Relaxed structures: P63/mmc WSe2(0001) on Cmcm DyCl3(021)

12 cells of WSe2(0001) on 3 of DyCl3(021), with [01-10] along [100]; the film is strained by +4.2% and −0.9% in the plane and −0.4% along its normal. The learned potential PET-MAD placed the film on the substrate, for up to three pairs of terminations. DFT then relaxed up to 6 Å on each side of the interface, with the rest of the substrate held and the rest of the film rigid, and the same atoms of each slab alone.

The interface (72 Cl, 24 Dy, 96 Se and 48 W atoms), relaxed in r2SCAN+rVV10:
240
Lattice="-11.3307 0 0 -5.6654 -10.3164 0 0 0 60.48" pbc="T T F"
Cl -11.332 -0.643 7.084
Cl -7.555 -0.643 7.084
Cl -3.778 -0.643 7.084
Cl -13.218 -8.084 8.614
Cl -9.441 -8.084 8.614
Cl -5.664 -8.084 8.614
Dy -15.109 -10.017 8.731
Dy -11.332 -10.017 8.731
Dy -7.555 -10.017 8.731
Cl -9.444 -2.579 9.24
Cl -5.667 -2.579 9.24
Cl -1.89 -2.579 9.24
Cl -11.331 -0.286 10.648
Cl -7.554 -0.286 10.648
Cl -3.777 -0.286 10.648
Cl -13.218 -5.141 10.989
Cl -9.441 -5.141 10.989
Cl -5.665 -5.141 10.989
Dy -11.332 -3.13 11.205
Dy -7.555 -3.13 11.205
Dy -3.778 -3.13 11.205
Cl -15.108 -7.783 11.935
Cl -11.331 -7.783 11.935
Cl -7.554 -7.783 11.935
Cl -9.443 -2.104 12.746
Cl -5.666 -2.104 12.746
Cl -1.889 -2.104 12.746
Dy -13.219 -6.744 13.468
Dy -9.442 -6.744 13.468
Dy -5.665 -6.744 13.468
Cl -11.331 -4.734 13.637
Cl -7.554 -4.734 13.637
Cl -3.777 -4.734 13.637
Cl -13.219 -9.586 14.076
Cl -9.442 -9.586 14.076
Cl -5.665 -9.586 14.076
Cl -15.108 -7.281 15.412
Cl -11.331 -7.281 15.412
Cl -7.554 -7.281 15.412
Cl -11.331 -1.817 15.851
Cl -7.554 -1.817 15.851
Cl -3.777 -1.817 15.851
Dy -15.108 -10.123 16.02
Dy -11.331 -10.123 16.02
Dy -7.554 -10.123 16.02
Cl -13.219 -4.431 16.785
Cl -9.442 -4.431 16.785
Cl -5.665 -4.431 16.785
Cl -13.219 -9.062 17.542
Cl -9.442 -9.062 17.542
Cl -5.665 -9.062 17.542
Dy -11.331 -3.37 18.308
Dy -7.554 -3.37 18.308
Dy -3.777 -3.37 18.308
Cl -9.442 -1.36 18.477
Cl -5.665 -1.36 18.477
Cl -1.889 -1.36 18.477
Cl -11.331 -6.213 18.915
Cl -7.554 -6.213 18.915
Cl -3.777 -6.213 18.915
Cl -13.219 -3.907 20.252
Cl -9.442 -3.907 20.252
Cl -5.665 -3.907 20.252
Cl -15.108 -8.76 20.691
Cl -11.331 -8.76 20.691
Cl -7.554 -8.76 20.691
Dy -13.219 -6.75 20.86
Dy -9.442 -6.75 20.86
Dy -5.665 -6.75 20.86
Cl -11.335 -1.067 21.555
Cl -7.551 -1.065 21.559
Cl -3.782 -1.064 21.56
Cl -11.331 -5.702 22.4
Cl -7.553 -5.704 22.398
Cl -3.777 -5.705 22.397
Dy -9.445 -0.045 23.107
Dy -5.667 -0.041 23.114
Dy -1.89 -0.042 23.109
Cl -13.222 -8.344 23.322
Cl -9.445 -8.342 23.322
Cl -5.667 -8.343 23.322
Cl -9.434 -2.894 23.62
Cl -5.658 -2.89 23.642
Cl -1.901 -2.896 23.63
Cl -11.335 -0.611 25.04
Cl -7.56 -0.602 25.052
Cl -3.773 -0.597 25.057
Dy -11.332 -3.499 25.519
Dy -7.551 -3.471 25.547
Dy -3.773 -3.464 25.567
Cl -13.229 -5.407 25.715
Cl -9.429 -5.409 25.695
Cl -5.66 -5.388 25.739
Cl -9.466 -2.495 27.113
Cl -1.86 -2.493 27.149
Cl -5.664 -2.457 27.154
Se -14.596 -9.108 30.348
Se -8.934 -9.103 30.342
Se -11.765 -7.382 30.342
Se -6.099 -7.383 30.344
Se -8.931 -5.657 30.348
Se -3.271 -5.66 30.34
Se -11.76 -3.942 30.346
Se -0.432 -0.509 30.345
Se -6.108 -3.95 30.364
Se -8.92 -2.22 30.385
Se -3.283 -2.223 30.355
Se -6.106 -0.505 30.355
W -10.839 -9.101 31.992
W -5.175 -9.103 31.991
W -13.673 -7.382 31.987
W -8.007 -7.383 31.989
W -10.84 -5.665 31.991
W -5.174 -5.667 31.996
W -8.007 -3.949 32.012
W -2.342 -3.943 31.988
W -10.841 -2.224 32.001
W -5.181 -2.225 32.003
W -8.004 -0.498 32.011
W -2.343 -0.504 31.99
Se -14.602 -9.092 33.642
Se -8.931 -9.102 33.635
Se -11.768 -7.382 33.635
Se -6.102 -7.386 33.637
Se -8.937 -5.673 33.643
Se -3.264 -5.663 33.634
Se -11.768 -3.947 33.638
Se -3.265 -2.225 33.638
Se -6.094 -0.499 33.649
Se -0.438 -0.502 33.639
Se -6.096 -3.95 33.65
Se -8.935 -2.222 33.655
Se -10.863 -9.109 36.859
Se -5.197 -9.109 36.859
Se -13.695 -7.39 36.859
Se -8.03 -7.39 36.859
Se -10.863 -5.67 36.859
Se -5.197 -5.67 36.859
Se -8.03 -3.951 36.859
Se -2.365 -3.951 36.859
Se -10.863 -2.232 36.859
Se -5.197 -2.232 36.859
Se -8.03 -0.512 36.859
Se -2.365 -0.512 36.859
W -14.619 -9.109 38.507
W -8.954 -9.109 38.507
W -11.787 -7.39 38.507
W -6.121 -7.39 38.507
W -8.954 -5.671 38.507
W -3.288 -5.671 38.507
W -11.787 -3.951 38.507
W -6.121 -3.951 38.507
W -8.954 -2.232 38.507
W -3.288 -2.232 38.507
W -6.121 -0.512 38.507
W -0.456 -0.512 38.507
Se -10.862 -9.109 40.155
Se -5.197 -9.109 40.155
Se -13.695 -7.39 40.155
Se -8.029 -7.39 40.155
Se -10.862 -5.67 40.155
Se -5.197 -5.67 40.155
Se -8.029 -3.951 40.155
Se -2.364 -3.951 40.155
Se -10.862 -2.232 40.155
Se -5.197 -2.232 40.155
Se -8.029 -0.512 40.155
Se -2.364 -0.512 40.155
Se -14.623 -9.112 43.376
Se -8.957 -9.112 43.376
Se -11.79 -7.392 43.376
Se -6.125 -7.392 43.376
Se -8.957 -5.673 43.376
Se -3.292 -5.673 43.376
Se -11.79 -3.954 43.376
Se -6.125 -3.954 43.376
Se -8.957 -2.234 43.376
Se -3.292 -2.234 43.376
Se -6.125 -0.515 43.376
Se -0.459 -0.515 43.376
W -10.866 -9.111 45.023
W -5.201 -9.111 45.023
W -13.699 -7.392 45.023
W -8.033 -7.392 45.023
W -10.866 -5.672 45.023
W -5.201 -5.672 45.023
W -8.033 -3.953 45.023
W -2.368 -3.953 45.023
W -10.866 -2.233 45.023
W -5.201 -2.233 45.023
W -8.033 -0.514 45.023
W -2.368 -0.514 45.023
Se -14.623 -9.112 46.67
Se -8.957 -9.112 46.67
Se -11.79 -7.392 46.67
Se -6.125 -7.392 46.67
Se -8.957 -5.673 46.67
Se -3.292 -5.673 46.67
Se -11.79 -3.954 46.67
Se -6.125 -3.954 46.67
Se -8.957 -2.234 46.67
Se -3.292 -2.234 46.67
Se -6.125 -0.515 46.67
Se -0.459 -0.515 46.67
Se -10.887 -9.105 50.002
Se -5.221 -9.105 50.002
Se -13.719 -7.385 50.002
Se -8.054 -7.385 50.002
Se -10.887 -5.666 50.002
Se -5.221 -5.666 50.002
Se -8.054 -3.946 50.002
Se -2.389 -3.946 50.002
Se -10.887 -2.227 50.002
Se -5.221 -2.227 50.002
Se -8.054 -0.507 50.002
Se -2.389 -0.507 50.002
W -14.643 -9.104 51.643
W -8.977 -9.104 51.643
W -11.81 -7.385 51.643
W -6.144 -7.385 51.643
W -8.977 -5.666 51.643
W -3.312 -5.666 51.643
W -11.81 -3.946 51.643
W -6.144 -3.946 51.643
W -8.977 -2.227 51.643
W -3.312 -2.227 51.643
W -6.144 -0.507 51.643
W -0.479 -0.507 51.643
Se -10.882 -9.105 53.289
Se -5.216 -9.105 53.289
Se -13.715 -7.386 53.289
Se -8.049 -7.386 53.289
Se -10.882 -5.666 53.289
Se -5.216 -5.666 53.289
Se -8.049 -3.947 53.289
Se -2.384 -3.947 53.289
Se -10.882 -2.227 53.289
Se -5.216 -2.227 53.289
Se -8.049 -0.508 53.289
Se -2.384 -0.508 53.289

The strained slab of P63/mmc WSe2(0001) alone (96 Se and 48 W atoms), relaxed in r2SCAN+rVV10:
144
Lattice="-11.3307 0 0 -5.6654 -10.3164 0 0 0 38.4" pbc="T T F"
Se -14.595 -9.093 7.699
Se -8.93 -9.093 7.699
Se -11.762 -7.373 7.699
Se -6.097 -7.373 7.699
Se -8.93 -5.654 7.699
Se -3.264 -5.654 7.699
Se -11.762 -3.935 7.699
Se -6.097 -3.935 7.699
Se -8.93 -2.215 7.699
Se -3.264 -2.215 7.699
Se -6.097 -0.496 7.699
Se -0.432 -0.496 7.699
W -10.837 -9.093 9.344
W -5.171 -9.093 9.344
W -13.669 -7.373 9.344
W -8.004 -7.373 9.343
W -10.837 -5.654 9.344
W -5.171 -5.654 9.344
W -8.004 -3.935 9.344
W -2.339 -3.935 9.344
W -10.837 -2.215 9.344
W -5.171 -2.215 9.344
W -8.004 -0.496 9.343
W -2.339 -0.496 9.343
Se -14.595 -9.093 10.99
Se -8.93 -9.093 10.99
Se -11.762 -7.373 10.99
Se -6.097 -7.373 10.99
Se -8.93 -5.654 10.99
Se -3.264 -5.654 10.99
Se -11.762 -3.934 10.99
Se -6.097 -3.935 10.99
Se -8.93 -2.215 10.99
Se -3.264 -2.215 10.99
Se -6.097 -0.496 10.99
Se -0.432 -0.496 10.99
Se -10.886 -9.093 14.299
Se -5.221 -9.093 14.299
Se -13.719 -7.373 14.299
Se -8.053 -7.373 14.299
Se -10.886 -5.654 14.299
Se -5.221 -5.654 14.299
Se -8.053 -3.934 14.299
Se -2.388 -3.934 14.299
Se -10.886 -2.215 14.299
Se -5.221 -2.215 14.299
Se -8.053 -0.496 14.299
Se -2.388 -0.496 14.299
W -14.642 -9.093 15.946
W -8.977 -9.093 15.946
W -11.81 -7.374 15.946
W -6.144 -7.374 15.946
W -8.977 -5.654 15.946
W -3.312 -5.654 15.946
W -11.81 -3.935 15.946
W -6.144 -3.935 15.946
W -8.977 -2.215 15.946
W -3.312 -2.215 15.946
W -6.144 -0.496 15.946
W -0.479 -0.496 15.946
Se -10.885 -9.093 17.595
Se -5.22 -9.093 17.595
Se -13.718 -7.373 17.595
Se -8.052 -7.373 17.595
Se -10.885 -5.654 17.595
Se -5.22 -5.654 17.595
Se -8.052 -3.935 17.595
Se -2.387 -3.935 17.595
Se -10.885 -2.215 17.595
Se -5.22 -2.215 17.595
Se -8.052 -0.496 17.595
Se -2.387 -0.496 17.595
Se -14.646 -9.095 20.816
Se -8.98 -9.095 20.816
Se -11.813 -7.376 20.816
Se -6.148 -7.376 20.816
Se -8.98 -5.657 20.816
Se -3.315 -5.657 20.816
Se -11.813 -3.937 20.816
Se -6.148 -3.937 20.816
Se -8.98 -2.218 20.816
Se -3.315 -2.218 20.816
Se -6.148 -0.498 20.816
Se -0.482 -0.498 20.816
W -10.889 -9.095 22.463
W -5.224 -9.095 22.463
W -13.722 -7.375 22.463
W -8.056 -7.375 22.463
W -10.889 -5.656 22.463
W -5.224 -5.656 22.463
W -8.056 -3.936 22.463
W -2.391 -3.936 22.463
W -10.889 -2.217 22.463
W -5.224 -2.217 22.463
W -8.057 -0.498 22.463
W -2.391 -0.498 22.463
Se -14.646 -9.095 24.11
Se -8.981 -9.095 24.11
Se -11.813 -7.376 24.11
Se -6.148 -7.376 24.11
Se -8.981 -5.657 24.11
Se -3.315 -5.657 24.11
Se -11.813 -3.937 24.11
Se -6.148 -3.937 24.11
Se -8.981 -2.218 24.11
Se -3.315 -2.218 24.11
Se -6.148 -0.498 24.11
Se -0.482 -0.498 24.11
Se -10.91 -9.088 27.442
Se -5.244 -9.088 27.442
Se -13.742 -7.369 27.442
Se -8.077 -7.369 27.442
Se -10.91 -5.649 27.442
Se -5.244 -5.649 27.442
Se -8.077 -3.93 27.442
Se -2.412 -3.93 27.442
Se -10.91 -2.211 27.442
Se -5.244 -2.211 27.442
Se -8.077 -0.491 27.442
Se -2.412 -0.491 27.442
W -14.666 -9.088 29.083
W -9 -9.088 29.083
W -11.833 -7.369 29.083
W -6.167 -7.369 29.083
W -9 -5.649 29.083
W -3.335 -5.649 29.083
W -11.833 -3.93 29.083
W -6.167 -3.93 29.083
W -9 -2.21 29.083
W -3.335 -2.21 29.083
W -6.168 -0.491 29.083
W -0.502 -0.491 29.083
Se -10.905 -9.088 30.729
Se -5.24 -9.088 30.729
Se -13.738 -7.369 30.729
Se -8.072 -7.369 30.729
Se -10.905 -5.65 30.729
Se -5.24 -5.65 30.729
Se -8.072 -3.93 30.729
Se -2.407 -3.93 30.729
Se -10.905 -2.211 30.729
Se -5.24 -2.211 30.729
Se -8.072 -0.491 30.729
Se -2.407 -0.491 30.729

The interface (72 Cl, 24 Dy, 96 Se and 48 W atoms), relaxed in r2SCAN+rVV10:
240
Lattice="-11.3307 0 0 -5.6654 -10.3164 0 0 0 60.48" pbc="T T F"
Cl -9.444 -2.287 7.169
Cl -5.667 -2.287 7.169
Cl -1.89 -2.287 7.169
Cl -13.219 -5.157 8.63
Cl -9.442 -5.157 8.63
Cl -5.665 -5.157 8.63
Dy -11.333 -3.163 8.898
Dy -7.556 -3.163 8.898
Dy -3.779 -3.163 8.898
Cl -15.107 -7.804 9.605
Cl -11.33 -7.804 9.605
Cl -7.553 -7.804 9.605
Cl -9.443 -2.008 10.404
Cl -5.666 -2.008 10.404
Cl -1.889 -2.008 10.404
Dy -13.219 -6.756 11.122
Dy -9.442 -6.756 11.122
Dy -5.665 -6.756 11.122
Cl -11.329 -4.725 11.3
Cl -7.552 -4.725 11.3
Cl -3.775 -4.725 11.3
Cl -13.22 -9.588 11.745
Cl -9.443 -9.588 11.745
Cl -5.666 -9.588 11.745
Cl -15.108 -7.281 13.085
Cl -11.331 -7.281 13.085
Cl -7.554 -7.281 13.085
Cl -11.331 -1.817 13.524
Cl -7.554 -1.817 13.524
Cl -3.777 -1.817 13.524
Dy -15.108 -10.123 13.693
Dy -11.331 -10.123 13.693
Dy -7.554 -10.123 13.693
Cl -13.219 -4.431 14.458
Cl -9.442 -4.431 14.458
Cl -5.665 -4.431 14.458
Cl -13.219 -9.062 15.215
Cl -9.442 -9.062 15.215
Cl -5.665 -9.062 15.215
Dy -11.331 -3.37 15.98
Dy -7.554 -3.37 15.98
Dy -3.777 -3.37 15.98
Cl -9.442 -1.36 16.149
Cl -5.665 -1.36 16.149
Cl -1.889 -1.36 16.149
Cl -11.331 -6.213 16.588
Cl -7.554 -6.213 16.588
Cl -3.777 -6.213 16.588
Cl -13.219 -3.907 17.925
Cl -9.442 -3.907 17.925
Cl -5.665 -3.907 17.925
Cl -15.108 -8.76 18.363
Cl -11.331 -8.76 18.363
Cl -7.554 -8.76 18.363
Dy -13.219 -6.75 18.532
Dy -9.442 -6.75 18.532
Dy -5.665 -6.75 18.532
Cl -11.331 -1.058 19.298
Cl -7.554 -1.058 19.298
Cl -3.777 -1.058 19.298
Cl -11.331 -5.689 20.055
Cl -7.554 -5.689 20.055
Cl -3.777 -5.689 20.055
Dy -15.108 -10.313 20.82
Dy -11.331 -10.313 20.82
Dy -7.554 -10.313 20.82
Cl -13.219 -8.303 20.989
Cl -9.442 -8.303 20.989
Cl -5.665 -8.303 20.989
Cl -9.447 -2.838 21.45
Cl -5.662 -2.837 21.451
Cl -1.889 -2.837 21.458
Cl -11.33 -0.552 22.776
Cl -7.554 -0.555 22.771
Cl -3.78 -0.552 22.776
Cl -13.22 -5.377 23.211
Cl -9.447 -5.375 23.204
Cl -5.665 -5.375 23.202
Dy -11.332 -3.358 23.421
Dy -7.555 -3.361 23.402
Dy -3.778 -3.358 23.422
Cl -15.095 -8.09 23.932
Cl -11.348 -8.093 23.94
Cl -7.559 -8.048 23.858
Cl -5.678 -2.35 24.956
Cl -9.432 -2.348 24.951
Cl -1.889 -2.341 24.961
Dy -13.224 -7.009 25.528
Dy -9.444 -7.041 25.491
Dy -5.67 -7.041 25.486
Cl -7.557 -5.088 25.915
Cl -11.323 -5.044 25.888
Cl -3.789 -5.045 25.889
Cl -7.55 -8.183 27.019
Cl -15.122 -8.034 27.142
Cl -11.335 -8.024 27.153
Se -16.21 -9.552 30.272
Se -10.526 -9.554 30.28
Se -13.366 -7.833 30.274
Se -7.706 -7.827 30.309
Se -10.527 -6.113 30.273
Se -4.878 -6.114 30.266
Se -13.366 -4.395 30.258
Se -7.701 -4.397 30.267
Se -10.533 -2.675 30.264
Se -4.868 -2.671 30.262
Se -7.702 -0.951 30.261
Se -2.037 -0.948 30.268
W -12.44 -9.553 31.914
W -6.777 -9.555 31.928
W -15.276 -7.832 31.912
W -9.614 -7.831 31.932
W -12.44 -6.111 31.911
W -6.775 -6.106 31.928
W -9.608 -4.391 31.914
W -3.944 -4.393 31.906
W -12.441 -2.673 31.907
W -6.776 -2.672 31.907
W -9.609 -0.955 31.91
W -3.941 -0.958 31.917
Se -16.194 -9.553 33.562
Se -10.537 -9.559 33.568
Se -13.367 -7.831 33.557
Se -7.701 -7.829 33.577
Se -10.539 -6.105 33.565
Se -4.862 -6.11 33.56
Se -13.368 -4.391 33.552
Se -7.703 -4.384 33.562
Se -10.536 -2.672 33.555
Se -4.87 -2.679 33.555
Se -7.702 -0.956 33.555
Se -2.035 -0.963 33.564
Se -12.47 -9.55 36.777
Se -6.805 -9.55 36.777
Se -15.303 -7.83 36.777
Se -9.638 -7.83 36.777
Se -12.47 -6.111 36.777
Se -6.805 -6.111 36.777
Se -9.638 -4.392 36.777
Se -3.972 -4.392 36.777
Se -12.47 -2.672 36.777
Se -6.805 -2.672 36.777
Se -9.638 -0.953 36.777
Se -3.972 -0.953 36.777
W -16.227 -9.55 38.424
W -10.561 -9.55 38.424
W -13.394 -7.831 38.424
W -7.729 -7.831 38.424
W -10.561 -6.111 38.424
W -4.896 -6.111 38.424
W -13.394 -4.392 38.424
W -7.729 -4.392 38.424
W -10.561 -2.673 38.424
W -4.896 -2.673 38.424
W -7.729 -0.953 38.424
W -2.063 -0.953 38.424
Se -12.469 -9.55 40.073
Se -6.804 -9.55 40.073
Se -15.302 -7.831 40.073
Se -9.637 -7.831 40.073
Se -12.469 -6.111 40.073
Se -6.804 -6.111 40.073
Se -9.637 -4.392 40.073
Se -3.971 -4.392 40.073
Se -12.469 -2.672 40.073
Se -6.804 -2.672 40.073
Se -9.637 -0.953 40.073
Se -3.971 -0.953 40.073
Se -16.23 -9.553 43.294
Se -10.565 -9.553 43.294
Se -13.397 -7.833 43.294
Se -7.732 -7.833 43.294
Se -10.565 -6.114 43.294
Se -4.899 -6.114 43.294
Se -13.397 -4.394 43.294
Se -7.732 -4.394 43.294
Se -10.565 -2.675 43.294
Se -4.899 -2.675 43.294
Se -7.732 -0.956 43.294
Se -2.067 -0.956 43.294
W -12.473 -9.552 44.941
W -6.808 -9.552 44.941
W -15.306 -7.832 44.941
W -9.641 -7.832 44.941
W -12.473 -6.113 44.941
W -6.808 -6.113 44.941
W -9.641 -4.394 44.941
W -3.975 -4.394 44.941
W -12.473 -2.674 44.941
W -6.808 -2.674 44.941
W -9.641 -0.955 44.941
W -3.975 -0.955 44.941
Se -16.23 -9.553 46.588
Se -10.565 -9.553 46.588
Se -13.398 -7.833 46.588
Se -7.732 -7.833 46.588
Se -10.565 -6.114 46.588
Se -4.899 -6.114 46.588
Se -13.398 -4.394 46.588
Se -7.732 -4.394 46.588
Se -10.565 -2.675 46.588
Se -4.899 -2.675 46.588
Se -7.732 -0.956 46.588
Se -2.067 -0.956 46.588
Se -12.494 -9.545 49.92
Se -6.829 -9.545 49.92
Se -15.327 -7.826 49.92
Se -9.661 -7.826 49.92
Se -12.494 -6.106 49.92
Se -6.829 -6.106 49.92
Se -9.661 -4.387 49.92
Se -3.996 -4.387 49.92
Se -12.494 -2.668 49.92
Se -6.829 -2.668 49.92
Se -9.661 -0.948 49.92
Se -3.996 -0.948 49.92
W -16.25 -9.545 51.561
W -10.585 -9.545 51.561
W -13.417 -7.826 51.561
W -7.752 -7.826 51.561
W -10.585 -6.106 51.561
W -4.919 -6.106 51.561
W -13.417 -4.387 51.561
W -7.752 -4.387 51.561
W -10.585 -2.667 51.561
W -4.919 -2.667 51.561
W -7.752 -0.948 51.561
W -2.087 -0.948 51.561
Se -12.489 -9.546 53.207
Se -6.824 -9.546 53.207
Se -15.322 -7.826 53.207
Se -9.657 -7.826 53.207
Se -12.489 -6.107 53.207
Se -6.824 -6.107 53.207
Se -9.657 -4.387 53.207
Se -3.991 -4.387 53.207
Se -12.489 -2.668 53.207
Se -6.824 -2.668 53.207
Se -9.657 -0.949 53.207
Se -3.991 -0.949 53.207
